Relaxed structures: R-3m CdCl2(0001) on Fm-3m ThO2(111)

1 cell of CdCl2(0001) on 1 of ThO2(111), with [11-20] along [10-1]; the film is strained by +2.9% and +2.9% in the plane and −2.8% along its normal. The learned potential PET-MAD placed the film on the substrate, for up to three pairs of terminations. DFT then relaxed up to 6 Å on each side of the interface, with the rest of the substrate held and the rest of the film rigid, and the same atoms of each slab alone.

The interface (4 Cd, 8 Cl, 12 O and 6 Th atoms), relaxed in r2SCAN+rVV10:
30
Lattice="3.9524 0 0 -1.9762 3.4229 0 0 0 53.76" pbc="T T F"
O 3.948 0.001 7.027
Th 1.973 1.14 7.763
O -0.001 2.284 8.604
O 1.976 1.141 10.114
Th -0.002 2.282 10.932
O 0 0 11.748
O 0 2.282 13.362
Th 0 0 14.169
O 1.976 1.141 14.976
O 0 0 16.589
Th 1.976 1.141 17.396
O 0 2.282 18.203
O 1.976 1.141 19.82
Th 0 2.282 20.626
O 0 0 21.449
O 0 2.282 23.002
Th 0.001 0 23.821
O 1.977 1.141 24.587
Cl 0.003 0.001 27.089
Cd 1.979 1.142 28.425
Cl 0.003 2.283 29.802
Cl 1.984 1.144 32.671
Cd 0.007 2.285 34.053
Cl 0.007 0.003 35.435
Cl 0.008 2.285 38.302
Cd 0.007 0.003 39.684
Cl 1.983 1.144 41.066
Cl 0.005 0.003 43.997
Cd 1.982 1.144 45.375
Cl 0.004 2.284 46.761

The strained slab of R-3m CdCl2(0001) alone (4 Cd and 8 Cl atoms), relaxed in r2SCAN+rVV10:
12
Lattice="3.9524 0 0 -1.9762 3.4229 0 0 0 33.6" pbc="T T F"
Cl 0.009 0.003 6.91
Cd 1.986 1.145 8.294
Cl 0.01 2.284 9.673
Cl 1.99 1.144 12.601
Cd 0.014 2.285 13.983
Cl 0.013 0.003 15.365
Cl 0.014 2.285 18.232
Cd 0.014 0.003 19.614
Cl 1.99 1.144 20.996
Cl 0.011 0.004 23.927
Cd 1.988 1.144 25.305
Cl 0.01 2.284 26.69
